Relaxed crystal structures

CdZr3Se3S4 (R-3), relaxed in r2SCAN+rVV10:
{"group": "R-3", "cell": {"a": 10.014, "c": 19.113}, "sites": [["Cd", "6c", 0, 0, 0.1247], ["Zr", "18f", 0.4278, 0.1395, -0.0026], ["Se", "18f", 0.2724, 0.2141, 0.0879], ["S", "18f", 0.0974, 0.4709, 0.0727], ["S", "6c", 0, 0, 0.261]]}

AgZr7S14 (P-3), relaxed in r2SCAN+rVV10:
{"group": "P-3", "cell": {"a": 9.681, "c": 6.153}, "sites": [["Ag", "1b", 0, 0, 0.5], ["Zr", "1a", 0, 0, 0], ["Zr", "6g", 0.432, 0.1432, -0.0009], ["S", "6g", 0.2407, 0.192, 0.2383], ["S", "6g", 0.0954, 0.4751, 0.2389], ["S", "2d", "2/3", "1/3", 0.2386]]}

Cd6SnSe4S4 (P-42m), relaxed in r2SCAN+rVV10:
{"group": "P-42m", "cell": {"a": 5.899, "c": 11.521}, "sites": [["Sn", "1a", 0, 0, 0], ["Cd", "4m", 0, 0.5, 0.2487], ["Cd", "1c", 0, 0, 0.5], ["Cd", "1b", 0.5, 0.5, 0.5], ["Se", "4n", 0.266, 0.266, 0.1087], ["S", "4n", 0.2506, 0.2506, 0.6254]]}

Cd30SnSe24S8 (P-43m), relaxed in r2SCAN+rVV10:
{"group": "P-43m", "cell": {"a": 12.046}, "sites": [["Sn", "1a", 0, 0, 0], ["Cd", "3c", 0, 0.5, 0.5], ["Cd", "3d", 0.5, 0, 0], ["Cd", "12i", 0.2508, 0.2508, 0.0004], ["Cd", "12i", 0.2613, 0.2613, 0.5106], ["S", "4e", 0.1172, 0.1172, 0.1172], ["S", "4e", 0.614, 0.614, 0.614], ["Se", "12i", 0.1259, 0.1259, 0.6251], ["Se", "12i", 0.3739, 0.3739, 0.1288]]}

Cd29In2Se24S8 (P-42m), relaxed in r2SCAN+rVV10:
{"group": "P-42m", "cell": {"a": 12.054, "c": 12.037}, "sites": [["In", "2e", 0.5, 0, 0], ["Cd", "1a", 0, 0, 0], ["Cd", "1c", 0, 0, 0.5], ["Cd", "1d", 0.5, 0.5, 0], ["Cd", "2f", 0.5, 0, 0.5], ["Cd", "4n", 0.2469, 0.2469, 0.0095], ["Cd", "8o", 0.2455, 0.008, 0.2489], ["Cd", "4n", 0.2597, 0.2597, 0.5107], ["Cd", "8o", 0.2609, 0.5071, 0.2616], ["S", "4n", 0.1219, 0.1219, 0.1218], ["S", "4n", 0.6166, 0.6166, 0.6174], ["Se", "4n", 0.1262, 0.1262, 0.6275], ["Se", "8o", 0.1244, 0.6253, 0.1244], ["Se", "4n", 0.3748, 0.3748, 0.1276], ["Se", "8o", 0.3745, 0.1281, 0.3751]]}

Cd30SnSe16S16 (Cm), relaxed in r2SCAN+rVV10:
{"group": "Cm", "cell": {"a": 16.802, "b": 16.803, "c": 11.9, "beta": 89.99}, "sites": [["Sn", "2a", 0.0045, 0, 0.0028], ["Cd", "2a", 0.4857, 0, 0.0051], ["Cd", "2a", 0.7428, 0, -0.0063], ["Cd", "4b", 0.0004, 0.2544, 0.0067], ["Cd", "4b", 0.251, 0.2388, 0.9894], ["Cd", "4b", 0.1257, 0.1217, 0.256], ["Cd", "4b", 0.3758, 0.1164, 0.2555], ["Cd", "4b", 0.6246, 0.125, 0.2609], ["Cd", "4b", 0.8763, 0.1294, 0.2627], ["Cd", "2a", 0.0017, 0, 0.4991], ["Cd", "2a", 0.2501, 0, 0.5001], ["Cd", "2a", 0.4989, 0, 0.5003], ["Cd", "2a", 0.7496, 0, 0.5002], ["Cd", "4b", -0.0001, 0.25, 0.4988], ["Cd", "4b", 0.2499, 0.2488, 0.4983], ["Cd", "4b", 0.1382, 0.1243, 0.7408], ["Cd", "4b", 0.3672, 0.1246, 0.7435], ["Cd", "4b", 0.6238, 0.1255, 0.7378], ["Cd", "4b", 0.8722, 0.1246, 0.7359], ["Se", "2a", 0.134, 0, 0.1107], ["Se", "2a", 0.354, 0, 0.1178], ["Se", "2a", 0.6202, 0, 0.1281], ["Se", "2a", 0.8769, 0, 0.1244], ["Se", "4b", 0.1284, 0.2496, 0.1297], ["Se", "4b", 0.3728, 0.2482, 0.1305], ["Se", "4b", 0.0013, 0.1224, 0.873], ["Se", "4b", 0.2507, 0.1063, 0.8829], ["Se", "4b", 0.4984, 0.1252, 0.8682], ["Se", "4b", 0.7497, 0.128, 0.87], ["S", "4b", 0.0015, 0.1242, 0.3784], ["S", "4b", 0.2495, 0.1242, 0.3783], ["S", "4b", 0.4994, 0.125, 0.3798], ["S", "4b", 0.7508, 0.1243, 0.3795], ["S", "2a", 0.1244, 0, 0.6197], ["S", "2a", 0.3748, 0, 0.6193], ["S", "2a", 0.625, 0, 0.6189], ["S", "2a", 0.8761, 0, 0.6178], ["S", "4b", 0.1246, 0.2482, 0.6198], ["S", "4b", 0.3752, 0.2499, 0.6198]]}

Cd30SnSe22S10 (Cm), relaxed in r2SCAN+rVV10:
{"group": "Cm", "cell": {"a": 16.944, "b": 16.934, "c": 12, "beta": 90.05}, "sites": [["Sn", "2a", 0.0049, 0, 0.0024], ["Cd", "2a", 0.4858, 0, 0.0037], ["Cd", "2a", 0.7443, 0, -0.0078], ["Cd", "4b", -0.0003, 0.2541, 0.0058], ["Cd", "4b", 0.2504, 0.2381, 0.9896], ["Cd", "4b", 0.1256, 0.1224, 0.2553], ["Cd", "4b", 0.3698, 0.1166, 0.249], ["Cd", "4b", 0.6235, 0.1253, 0.2516], ["Cd", "4b", 0.8818, 0.1299, 0.2581], ["Cd", "2a", 0.0065, 0, 0.496], ["Cd", "2a", 0.2504, 0, 0.4994], ["Cd", "2a", 0.4939, 0, 0.5035], ["Cd", "2a", 0.7493, 0, 0.5011], ["Cd", "4b", -0.0002, 0.2456, 0.5041], ["Cd", "4b", 0.25, 0.2439, 0.5026], ["Cd", "4b", 0.1385, 0.122, 0.7429], ["Cd", "4b", 0.3672, 0.1238, 0.7458], ["Cd", "4b", 0.6239, 0.1315, 0.7435], ["Cd", "4b", 0.8721, 0.1291, 0.742], ["Se", "2a", 0.1324, 0, 0.1123], ["Se", "2a", 0.3536, 0, 0.1126], ["Se", "2a", 0.6206, 0, 0.1223], ["Se", "2a", 0.8784, 0, 0.1225], ["Se", "4b", 0.1275, 0.2477, 0.1264], ["Se", "4b", 0.3727, 0.2485, 0.1273], ["Se", "4b", 0.0026, 0.1222, 0.8744], ["Se", "4b", 0.2509, 0.1066, 0.8834], ["Se", "4b", 0.4977, 0.1259, 0.8695], ["Se", "4b", 0.7497, 0.1291, 0.8731], ["S", "4b", 0.0035, 0.1239, 0.378], ["S", "4b", 0.2481, 0.1228, 0.3776], ["Se", "4b", 0.4966, 0.1274, 0.3777], ["Se", "4b", 0.7518, 0.1273, 0.3767], ["S", "2a", 0.1264, 0, 0.6197], ["S", "2a", 0.3717, 0, 0.6225], ["Se", "2a", 0.6232, 0, 0.6258], ["Se", "2a", 0.8792, 0, 0.6219], ["S", "4b", 0.1248, 0.2449, 0.6226], ["S", "4b", 0.3751, 0.2482, 0.6228]]}

Cd30SnSe21S11 (Cm), relaxed in r2SCAN+rVV10:
{"group": "Cm", "cell": {"a": 16.921, "b": 16.911, "c": 11.982, "beta": 90.04}, "sites": [["Sn", "2a", 0.005, 0, 0.0022], ["Cd", "2a", 0.4853, 0, 0.0034], ["Cd", "2a", 0.7444, 0, -0.0078], ["Cd", "4b", -0.0002, 0.2546, 0.0052], ["Cd", "4b", 0.2504, 0.2386, 0.9885], ["Cd", "4b", 0.1258, 0.1222, 0.2552], ["Cd", "4b", 0.3704, 0.1165, 0.25], ["Cd", "4b", 0.6236, 0.1254, 0.2514], ["Cd", "4b", 0.8813, 0.1298, 0.2588], ["Cd", "2a", 0.0061, 0, 0.4966], ["Cd", "2a", 0.2512, 0, 0.5], ["Cd", "2a", 0.4981, 0, 0.5075], ["Cd", "2a", 0.7453, 0, 0.505], ["Cd", "4b", -0.0001, 0.2456, 0.504], ["Cd", "4b", 0.2497, 0.2441, 0.5028], ["Cd", "4b", 0.1384, 0.1229, 0.7425], ["Cd", "4b", 0.3672, 0.1238, 0.7457], ["Cd", "4b", 0.6235, 0.1269, 0.7394], ["Cd", "4b", 0.872, 0.1289, 0.742], ["Se", "2a", 0.1328, 0, 0.1117], ["Se", "2a", 0.3532, 0, 0.1131], ["Se", "2a", 0.6204, 0, 0.122], ["Se", "2a", 0.8783, 0, 0.1226], ["Se", "4b", 0.1276, 0.2476, 0.1261], ["Se", "4b", 0.3727, 0.2484, 0.1274], ["Se", "4b", 0.0024, 0.1223, 0.8741], ["Se", "4b", 0.2509, 0.1065, 0.8834], ["Se", "4b", 0.4983, 0.1253, 0.8682], ["Se", "4b", 0.7486, 0.1285, 0.8714], ["S", "4b", 0.0035, 0.1238, 0.378], ["S", "4b", 0.2482, 0.1229, 0.3779], ["Se", "4b", 0.4974, 0.1265, 0.3791], ["Se", "4b", 0.7512, 0.1264, 0.378], ["S", "2a", 0.1265, 0, 0.6199], ["S", "2a", 0.3733, 0, 0.6222], ["S", "2a", 0.6233, 0, 0.6252], ["Se", "2a", 0.8778, 0, 0.6213], ["S", "4b", 0.1247, 0.2466, 0.6232], ["S", "4b", 0.375, 0.2483, 0.6227]]}

Cd30SnSe21S11 (Cm), relaxed in r2SCAN:
{"group": "Cm", "cell": {"a": 17.025, "b": 17.008, "c": 12.049, "beta": 90.05}, "sites": [["Sn", "2a", 0.0044, 0, 0.0025], ["Cd", "2a", 0.487, 0, 0.0036], ["Cd", "2a", 0.7447, 0, -0.0084], ["Cd", "4b", -0.0002, 0.2546, 0.0051], ["Cd", "4b", 0.2503, 0.2393, 0.9891], ["Cd", "4b", 0.1254, 0.1231, 0.2563], ["Cd", "4b", 0.3706, 0.1169, 0.2506], ["Cd", "4b", 0.6237, 0.1255, 0.2516], ["Cd", "4b", 0.8812, 0.13, 0.259], ["Cd", "2a", 0.0059, 0, 0.4967], ["Cd", "2a", 0.2513, 0, 0.4997], ["Cd", "2a", 0.4981, 0, 0.5075], ["Cd", "2a", 0.7453, 0, 0.5047], ["Cd", "4b", 0, 0.2458, 0.5042], ["Cd", "4b", 0.2498, 0.2441, 0.5029], ["Cd", "4b", 0.1381, 0.1229, 0.7417], ["Cd", "4b", 0.3678, 0.1238, 0.7453], ["Cd", "4b", 0.6235, 0.1269, 0.7394], ["Cd", "4b", 0.8718, 0.1288, 0.7419], ["Se", "2a", 0.1305, 0, 0.1142], ["Se", "2a", 0.3561, 0, 0.1149], ["Se", "2a", 0.6216, 0, 0.1226], ["Se", "2a", 0.8783, 0, 0.1226], ["Se", "4b", 0.1274, 0.2477, 0.1261], ["Se", "4b", 0.3729, 0.2485, 0.1274], ["Se", "4b", 0.0022, 0.1219, 0.8746], ["Se", "4b", 0.2509, 0.1085, 0.8814], ["Se", "4b", 0.4986, 0.1254, 0.8684], ["Se", "4b", 0.7486, 0.1283, 0.871], ["S", "4b", 0.0031, 0.124, 0.3786], ["S", "4b", 0.2482, 0.123, 0.378], ["Se", "4b", 0.4977, 0.1265, 0.3793], ["Se", "4b", 0.7513, 0.1265, 0.3781], ["S", "2a", 0.1266, 0, 0.6194], ["S", "2a", 0.3733, 0, 0.6219], ["S", "2a", 0.6233, 0, 0.625], ["Se", "2a", 0.8776, 0, 0.6212], ["S", "4b", 0.1247, 0.2468, 0.6229], ["S", "4b", 0.3752, 0.2486, 0.6226]]}
